Relaxed surfaces of TiNb2 (P21/m)

Miller indices refer to the conventional cell with roughly a = 16.0 Å, b = 4.6 Å, c = 2.8 Å, beta = 90.0°. A slab's termination, or an adsorbate's site, needn't be the most stable one. Unless it was free, the lattice is the bulk crystal's, which may come from another functional.

A (100) slab (16 Nb and 8 Ti atoms), relaxed in r2SCAN+rVV10 with the first 10 atoms held:
24
Lattice="2.8397 0 0 0 9.1962 0 0 0 30.9165" pbc="T T F"
Nb 0.455 3.449 12.698
Nb 0.455 8.047 12.698
Nb 1.394 1.15 14.075
Nb 1.394 5.748 14.075
Nb 2.338 3.449 15.439
Nb 2.338 8.047 15.439
Nb 0.398 1.15 16.809
Nb 0.398 5.748 16.809
Nb 1.341 3.449 18.173
Nb 1.341 8.047 18.173
Ti 2.664 8.047 7.736
Ti 0.66 1.16 8.748
Ti 0.66 5.737 8.748
Ti 1.455 8.047 10.034
Ti 1.436 3.449 10.142
Nb 2.416 1.163 11.303
Nb 2.416 5.734 11.303
Nb 2.31 1.113 19.564
Nb 2.31 5.784 19.564
Nb 0.352 3.449 20.818
Nb 0.344 8.047 20.86
Ti 1.227 1.215 22.173
Ti 1.227 5.682 22.173
Ti 2.352 3.449 23.286

A (100) slab (8 Nb and 4 Ti atoms), relaxed in r2SCAN+rVV10:
12
Lattice="2.8397 0 0 0 4.5981 0 0 0 29.5849" pbc="T T F"
Ti 0.425 1.15 7.549
Ti 1.6 3.449 8.745
Nb 2.488 1.15 10.017
Nb 0.529 3.449 11.378
Nb 1.5 1.15 12.729
Nb 2.444 3.449 14.102
Nb 0.5 1.15 15.483
Nb 1.443 3.449 16.856
Nb 2.414 1.15 18.207
Nb 0.456 3.449 19.568
Ti 1.344 1.15 20.839
Ti 2.519 3.449 22.036

A (010) slab (24 Nb and 12 Ti atoms), relaxed in r2SCAN+rVV10:
36
Lattice="2.8397 0 0 0.1041 16.1365 0 0 0 26.2753" pbc="T T F"
Ti 2.77 0.827 7.411
Nb 0.546 3.488 7.46
Nb 1.48 6.073 7.461
Nb 2.428 8.758 7.476
Nb 0.489 11.396 7.513
Ti 1.479 14.178 7.56
Ti 1.474 1.965 9.593
Ti 0.173 15.493 9.598
Nb 2.449 4.675 9.702
Nb 0.525 7.396 9.715
Nb 1.463 10.098 9.73
Nb 2.436 12.794 9.688
Ti 2.81 0.659 11.974
Nb 0.403 3.266 11.986
Nb 1.47 5.996 11.997
Nb 2.437 8.766 12.025
Nb 0.527 11.529 12.022
Ti 1.491 14.253 12.001
Nb 0.507 7.371 14.25
Ti 1.453 1.883 14.274
Nb 2.417 4.607 14.254
Nb 1.473 10.141 14.278
Nb 2.541 12.87 14.289
Ti 0.134 15.478 14.301
Nb 1.481 6.039 16.545
Nb 0.507 3.343 16.588
Nb 2.419 8.74 16.56
Nb 0.494 11.461 16.573
Ti 2.771 0.644 16.677
Ti 1.47 14.172 16.682
Ti 1.464 1.958 18.715
Nb 2.455 4.74 18.763
Nb 0.516 7.379 18.8
Nb 1.464 10.064 18.814
Nb 2.397 12.649 18.815
Ti 0.174 15.31 18.864

A (610) slab (40 Nb and 20 Ti atoms), relaxed in r2SCAN+rVV10:
60
Lattice="2.8397 0 0 0.1041 31.9612 0 0 0 24.2208" pbc="T T F"
Ti 2.849 11.406 7.305
Ti 1.669 5.814 7.426
Ti 0.861 8.664 7.375
Nb 2.57 3.168 7.504
Ti 1.36 14.307 7.497
Nb 0.639 0.569 7.641
Nb 0.524 17.036 7.555
Nb 2.568 19.558 7.65
Nb 1.615 22.179 7.704
Nb 1.687 29.922 7.717
Nb 0.691 24.761 7.766
Nb 2.615 27.362 7.765
Nb 2.426 7.512 9.422
Ti 1.47 10.297 9.417
Ti 2.83 12.875 9.454
Nb 0.544 4.702 9.612
Ti 2.698 15.549 9.615
Nb 1.56 1.979 9.832
Ti 1.534 18.154 9.865
Nb 0.628 20.806 9.963
Nb 2.613 31.265 9.985
Nb 2.584 23.395 10.055
Nb 1.631 26.02 10.086
Nb 0.705 28.639 10.077
Nb 1.42 6.197 11.823
Nb 0.472 8.869 11.766
Nb 2.484 11.507 11.803
Ti 1.379 14.142 11.874
Nb 2.396 3.468 11.998
Ti 0.121 16.748 12.054
Nb 0.548 0.71 12.223
Ti 0.087 19.391 12.167
Ti 1.669 21.997 12.347
Nb 0.563 24.632 12.418
Nb 1.628 29.942 12.398
Nb 2.576 27.27 12.455
Nb 2.343 7.5 14.144
Nb 1.417 10.12 14.135
Nb 0.435 4.874 14.236
Nb 0.464 12.744 14.166
Nb 2.42 15.333 14.258
Nb 1.384 2.199 14.388
Ti 1.514 17.985 14.355
Ti 0.35 20.59 14.606
Nb 2.504 31.437 14.609
Ti 0.218 23.265 14.767
Ti 1.577 25.842 14.804
Nb 0.622 28.627 14.799
Nb 1.361 6.217 16.504
Nb 0.433 8.777 16.456
Nb 2.357 11.378 16.455
Nb 1.432 13.96 16.517
Nb 2.305 3.609 16.58
Nb 0.48 16.581 16.571
Nb 0.373 1.01 16.716
Nb 2.524 19.104 16.666
Ti 1.688 21.833 16.723
Ti 2.187 27.475 16.846
Ti 1.379 30.325 16.795
Ti 0.199 24.733 16.915

A (211) slab (40 Nb and 20 Ti atoms), relaxed in r2SCAN+rVV10:
60
Lattice="5.4043 0 0 -2.3654 16.8701 0 0 0 24.7434" pbc="T T F"
Ti 1.461 3.51 7.488
Ti 4.19 4.661 7.769
Nb 1.674 6.095 7.762
Nb -0.726 7.501 7.808
Nb 2.251 8.87 7.835
Ti 0.849 0.356 7.888
Nb -0.222 10.256 7.855
Nb 2.747 11.683 7.867
Nb 0.325 13.034 7.871
Nb 3.24 14.459 7.926
Nb 0.839 15.737 7.854
Ti 3.507 1.702 8.073
Ti 0.021 2.509 9.655
Ti 2.758 3.782 9.941
Nb 0.245 5.216 9.995
Nb 3.217 6.668 9.992
Nb 0.758 8.103 10.046
Nb 3.726 9.531 10.092
Nb 1.304 10.948 10.117
Nb -1.136 12.366 10.13
Nb -0.603 15.151 10.106
Ti 2.332 16.591 10.068
Nb 1.816 13.778 10.185
Ti 2.067 0.93 10.381
Ti 3.937 1.852 12.021
Ti 1.271 3.046 12.281
Nb 4.182 4.48 12.318
Nb 1.764 5.887 12.253
Nb -0.693 7.328 12.317
Nb 2.267 8.764 12.344
Nb -0.156 10.22 12.4
Nb 2.804 11.656 12.427
Nb 3.333 14.504 12.426
Nb 0.346 13.097 12.491
Ti 0.84 15.938 12.462
Ti 0.539 0.262 12.722
Ti 2.409 1.184 14.362
Nb 2.714 3.833 14.637
Nb 0.295 5.206 14.559
Nb 3.246 6.618 14.613
Nb 0.807 8.036 14.626
Ti -0.221 2.393 14.675
Nb 3.789 9.453 14.651
Nb 1.353 10.881 14.698
Nb 1.866 13.769 14.749
Nb -1.106 12.317 14.752
Ti -0.647 15.202 14.802
Ti 2.09 16.476 15.088
Ti 0.969 0.412 16.67
Nb 4.276 4.525 16.818
Ti 3.627 1.758 16.855
Nb 1.272 3.248 16.89
Nb 1.786 5.951 16.872
Nb -0.636 7.301 16.877
Nb 2.333 8.729 16.889
Nb -0.14 10.114 16.909
Nb 2.837 11.483 16.936
Nb 0.437 12.889 16.982
Ti 3.325 14.323 16.974
Ti 0.65 15.475 17.255

A (40-1) slab (40 Nb and 20 Ti atoms), relaxed in r2SCAN+rVV10:
60
Lattice="4.5981 0 0 0 19.6737 0 0 0 24.8102" pbc="T T F"
Ti 1.15 5.47 7.323
Nb 3.449 0.68 7.808
Ti 1.15 2.496 7.826
Nb 1.15 15.519 7.836
Nb 3.449 17.156 7.815
Nb 1.15 18.828 7.811
Ti 3.449 7.261 7.858
Nb 1.15 9.07 7.94
Nb 3.449 10.618 7.885
Nb 1.15 12.237 7.875
Nb 3.449 13.905 7.876
Ti 3.449 4.321 8.075
Ti 1.15 7.127 9.656
Nb 3.449 2.414 9.942
Nb 1.15 0.815 10.036
Ti 1.15 4.156 9.955
Ti 3.449 8.88 10.092
Nb 3.449 12.174 10.143
Nb 1.15 13.85 10.129
Nb 3.449 15.502 10.115
Nb 1.15 17.144 10.081
Nb 3.449 18.806 10.071
Nb 1.15 10.59 10.183
Ti 3.449 5.929 10.397
Ti 1.15 8.683 12.073
Nb 1.15 2.458 12.342
Nb 3.449 4.029 12.281
Ti 1.15 5.754 12.32
Nb 3.449 0.787 12.371
Nb 1.15 15.458 12.439
Nb 3.449 17.131 12.407
Nb 1.15 18.788 12.403
Ti 3.449 10.491 12.49
Nb 1.15 12.216 12.529
Nb 3.449 13.786 12.469
Ti 3.449 7.562 12.738
Ti 1.15 10.315 14.413
Nb 3.449 5.654 14.627
Nb 1.15 0.743 14.695
Nb 3.449 2.394 14.682
Nb 1.15 4.071 14.667
Ti 1.15 7.364 14.718
Nb 1.15 17.112 14.739
Nb 3.449 18.774 14.729
Nb 3.449 15.43 14.774
Ti 3.449 12.089 14.855
Nb 1.15 13.831 14.869
Ti 3.449 9.117 15.154
Ti 1.15 11.923 16.735
Nb 1.15 2.34 16.935
Nb 3.449 4.007 16.935
Nb 1.15 5.626 16.926
Nb 3.449 7.174 16.87
Nb 3.449 0.726 16.974
Ti 1.15 8.984 16.953
Ti 3.449 13.749 16.984
Nb 1.15 15.565 17.002
Nb 3.449 17.09 16.999
Nb 1.15 18.762 16.995
Ti 3.449 10.775 17.487

A (110) slab (24 Nb and 12 Ti atoms), relaxed in r2SCAN+rVV10:
36
Lattice="2.8397 0 0 0.1041 16.7789 0 0 0 29.2009" pbc="T T F"
Ti 1.356 13.011 7.715
Nb 0.469 10.603 8.321
Nb 2.473 8.079 9.007
Ti 0.265 15.005 9.207
Nb 1.507 5.468 9.678
Nb 2.394 12.572 10.115
Nb 0.61 2.996 10.331
Nb 1.472 10 10.844
Ti 2.769 0.423 11.029
Nb 0.544 7.378 11.507
Ti 1.528 14.75 11.747
Nb 2.479 4.757 12.212
Nb 0.51 12.066 12.644
Ti 1.5 2.16 12.876
Nb 2.434 9.369 13.366
Ti 0.167 16.504 13.624
Nb 1.477 6.677 14.058
Nb 2.53 14.011 14.41
Nb 0.414 4.028 14.791
Nb 1.467 11.362 15.143
Ti 2.777 1.535 15.577
Nb 0.509 8.67 15.835
Ti 1.444 15.879 16.325
Nb 2.434 5.973 16.557
Nb 0.464 13.282 16.989
Ti 1.416 3.289 17.454
Nb 2.4 10.661 17.694
Ti 0.071 0.837 18.172
Nb 1.472 8.039 18.357
Nb 2.334 15.043 18.87
Nb 0.55 5.467 19.086
Nb 1.436 12.571 19.523
Ti 2.679 3.034 19.994
Nb 0.471 9.96 20.194
Nb 2.474 7.435 20.88
Ti 1.588 5.027 21.486

A (210) slab (24 Nb and 12 Ti atoms), relaxed in r2SCAN+rVV10:
36
Lattice="2.8397 0 0 0.1041 18.573 0 0 0 26.8536" pbc="T T F"
Nb 1.351 2.475 7.68
Ti 1.441 11.449 7.721
Nb 0.417 0.21 8.831
Nb 0.525 4.662 8.782
Nb 0.542 9.321 8.793
Ti 0.294 13.782 8.763
Ti 2.82 16.373 10.029
Nb 2.526 7.002 10.064
Nb 2.362 2.356 10.224
Nb 2.421 11.658 10.18
Ti 1.498 14.142 11.278
Ti 1.543 18.509 11.437
Nb 1.493 4.666 11.46
Nb 1.502 9.341 11.453
Ti 0.13 16.299 12.707
Nb 0.562 6.986 12.754
Nb 0.515 11.709 12.762
Nb 0.364 2.279 12.861
Nb 2.58 14.017 13.993
Nb 2.429 4.587 14.091
Nb 2.382 9.311 14.099
Ti 2.918 18.57 14.146
Nb 1.442 6.956 15.401
Nb 1.451 11.63 15.393
Ti 1.505 16.361 15.417
Ti 1.446 2.154 15.575
Nb 0.582 13.941 16.63
Nb 0.523 4.639 16.673
Nb 0.418 9.294 16.79
Ti 0.228 18.497 16.825
Nb 2.527 16.086 18.022
Ti 2.65 2.515 18.09
Nb 2.402 6.975 18.06
Nb 2.419 11.634 18.071
Ti 1.503 4.848 19.132
Nb 1.592 13.821 19.174

A (310) slab (24 Nb and 12 Ti atoms), relaxed in r2SCAN+rVV10:
36
Lattice="2.8397 0 0 0.1041 21.229 0 0 0 24.5081" pbc="T T F"
Nb 0.572 17.282 7.643
Nb 2.519 2.921 7.686
Ti 1.568 9.856 7.683
Nb 1.561 5.281 8.29
Ti 0.322 12.329 8.318
Nb 2.576 19.519 8.393
Nb 0.555 7.82 9.123
Ti 2.732 15.133 9.126
Nb 1.524 0.768 9.25
Nb 2.445 10.434 10.055
Nb 0.566 3.324 10.153
Ti 1.56 17.484 10.171
Ti 1.505 13.108 10.705
Nb 2.469 5.882 10.925
Nb 0.659 20.027 11.048
Nb 1.493 8.417 11.813
Ti 0.186 15.467 11.787
Nb 2.495 1.252 11.938
Nb 0.449 11.014 12.57
Nb 1.451 3.848 12.695
Ti 2.862 18.027 12.722
Nb 2.389 13.468 13.46
Nb 0.475 6.383 13.583
Ti 1.543 20.387 13.803
Ti 1.488 16.01 14.337
Nb 2.378 8.942 14.355
Nb 0.499 1.831 14.453
Nb 1.42 11.498 15.258
Nb 2.389 4.445 15.385
Ti 0.315 18.362 15.382
Nb 0.472 13.976 16.115
Nb 1.382 6.984 16.219
Ti 2.725 21.165 16.19
Ti 1.375 2.409 16.825
Nb 0.425 9.344 16.822
Nb 2.476 16.213 16.865

A (30-1) slab (40 Nb and 20 Ti atoms), relaxed in r2SCAN+rVV10 with the first 21 atoms held:
60
Lattice="4.5981 0 0 0 18.1989 0 0 0 27.1733" pbc="T T F"
Ti 3.449 3.335 11.737
Ti 3.449 6.296 11.807
Nb 1.15 8.019 12.116
Nb 3.449 9.579 12.23
Nb 1.15 11.234 12.426
Nb 3.449 12.88 12.632
Nb 1.15 14.51 12.796
Nb 3.449 16.156 13.002
Nb 1.15 17.811 13.198
Nb 3.449 1.172 13.311
Ti 1.15 2.895 13.621
Ti 1.15 5.856 13.691
Ti 3.449 4.648 14.255
Ti 3.449 7.609 14.325
Nb 1.15 9.332 14.634
Nb 3.449 10.892 14.748
Nb 1.15 12.547 14.944
Nb 3.449 14.193 15.15
Nb 1.15 15.823 15.314
Nb 3.449 17.469 15.52
Nb 1.15 0.925 15.716
Nb 1.15 8.673 7.729
Nb 3.449 10.333 7.729
Nb 1.15 11.848 7.876
Nb 3.449 13.555 8.063
Nb 1.15 15.176 8.258
Nb 3.449 16.702 8.448
Ti 1.15 3.36 8.598
Ti 1.15 0.302 8.719
Ti 3.449 2.065 9.226
Ti 3.449 5.036 9.331
Nb 1.15 6.652 9.577
Nb 3.449 8.25 9.665
Nb 1.15 9.926 9.974
Nb 3.449 11.57 10.127
Nb 1.15 13.207 10.285
Nb 3.449 14.844 10.498
Nb 1.15 16.506 10.681
Nb 3.449 18.107 10.793
Ti 1.15 1.644 11.037
Ti 1.15 4.597 11.138
Nb 3.449 2.498 15.857
Ti 1.15 4.199 16.174
Ti 1.15 7.162 16.228
Ti 3.449 5.897 16.822
Ti 3.449 8.893 16.878
Nb 1.15 10.633 17.111
Nb 3.449 12.223 17.201
Nb 1.15 13.9 17.518
Nb 3.449 15.545 17.634
Nb 1.15 17.146 17.799
Nb 3.449 0.582 17.98
Nb 1.15 2.198 18.148
Nb 3.449 3.73 18.276
Ti 1.15 5.527 18.593
Ti 1.15 8.492 18.712
Ti 3.449 10.307 19.225
Ti 3.449 7.266 19.307
Nb 1.15 11.904 19.47
Nb 3.449 13.461 19.482

A (301) slab (40 Nb and 20 Ti atoms), relaxed in r2SCAN+rVV10:
60
Lattice="4.5981 0 0 0 18.2961 0 0 0 27.3323" pbc="T T F"
Nb 1.15 7.168 7.592
Nb 1.15 9.92 7.85
Ti 3.449 2.039 8.367
Ti 3.449 5.067 8.403
Nb 1.15 12.693 8.354
Nb 1.15 15.532 8.718
Nb 3.449 7.94 8.808
Ti 1.15 3.144 9.038
Ti 1.15 0.168 9.08
Nb 3.449 10.757 9.223
Nb 3.449 13.628 9.641
Nb 1.15 5.819 9.843
Nb 3.449 16.486 9.903
Nb 1.15 8.66 10.238
Ti 3.449 3.666 10.715
Nb 1.15 11.519 10.67
Ti 3.449 0.737 10.832
Nb 1.15 14.384 11.093
Nb 3.449 6.527 11.268
Ti 1.15 1.808 11.489
Ti 1.15 17.16 11.466
Nb 3.449 9.4 11.733
Nb 3.449 12.328 12.172
Nb 1.15 4.378 12.319
Nb 3.449 15.209 12.505
Nb 1.15 7.283 12.741
Nb 1.15 10.207 13.145
Ti 3.449 2.355 13.281
Ti 3.449 17.727 13.332
Nb 1.15 13.113 13.624
Nb 3.449 5.184 13.708
Ti 1.15 0.569 14
Ti 1.15 15.941 14.052
Nb 3.449 8.089 14.187
Nb 3.449 11.013 14.591
Nb 1.15 3.087 14.828
Nb 3.449 13.918 15.013
Nb 1.15 5.968 15.161
Nb 1.15 8.896 15.6
Ti 3.449 16.488 15.843
Ti 3.449 1.136 15.866
Nb 1.15 11.769 16.064
Nb 3.449 3.912 16.24
Ti 1.15 17.559 16.5
Ti 1.15 14.63 16.617
Nb 3.449 6.777 16.662
Nb 3.449 9.636 17.094
Nb 1.15 1.81 17.43
Nb 3.449 12.477 17.489
Nb 1.15 4.668 17.691
Nb 1.15 7.539 18.109
Ti 3.449 15.152 18.294
Ti 3.449 18.128 18.252
Nb 1.15 10.356 18.524
Nb 3.449 2.764 18.614
Ti 1.15 13.229 18.929
Nb 3.449 5.603 18.979
Ti 1.15 16.257 18.965
Nb 3.449 8.376 19.482
Nb 3.449 11.128 19.74

A (201) slab (32 Nb and 16 Ti atoms), relaxed in r2SCAN+rVV10:
48
Lattice="4.5981 0 0 0 17.1416 0 0 0 24.3437" pbc="T T F"
Ti 3.449 4.265 7.501
Nb 3.449 7.116 7.64
Nb 3.449 9.982 7.658
Nb 3.449 12.708 7.734
Ti 3.449 1.238 7.853
Nb 3.449 15.595 7.885
Ti 1.15 2.639 8.502
Nb 1.15 5.325 8.713
Nb 1.15 8.172 8.808
Nb 1.15 11.036 8.861
Nb 1.15 13.863 8.905
Ti 1.15 16.753 8.882
Ti 3.449 3.227 10.023
Nb 3.449 6.181 10.084
Nb 3.449 9.063 10.152
Nb 3.449 11.903 10.255
Nb 3.449 14.698 10.294
Ti 3.449 0.257 10.442
Ti 1.15 1.525 11.082
Nb 1.15 4.179 11.429
Nb 1.15 7.103 11.476
Nb 1.15 9.991 11.588
Ti 1.15 15.825 11.641
Nb 1.15 12.902 11.663
Ti 3.449 2.275 12.702
Nb 3.449 5.197 12.68
Nb 3.449 8.108 12.756
Nb 3.449 10.997 12.868
Nb 3.449 13.92 12.915
Ti 3.449 16.575 13.262
Ti 1.15 0.701 13.902
Nb 1.15 3.402 14.05
Nb 1.15 6.196 14.089
Nb 1.15 9.036 14.192
Nb 1.15 11.919 14.26
Ti 1.15 14.873 14.321
Nb 3.449 4.237 15.438
Ti 3.449 1.347 15.461
Nb 3.449 7.064 15.482
Nb 3.449 9.928 15.536
Nb 3.449 12.775 15.63
Ti 3.449 15.461 15.842
Nb 1.15 2.505 16.459
Ti 1.15 16.861 16.491
Nb 1.15 5.392 16.609
Nb 1.15 8.118 16.685
Nb 1.15 10.984 16.704
Ti 1.15 13.834 16.843
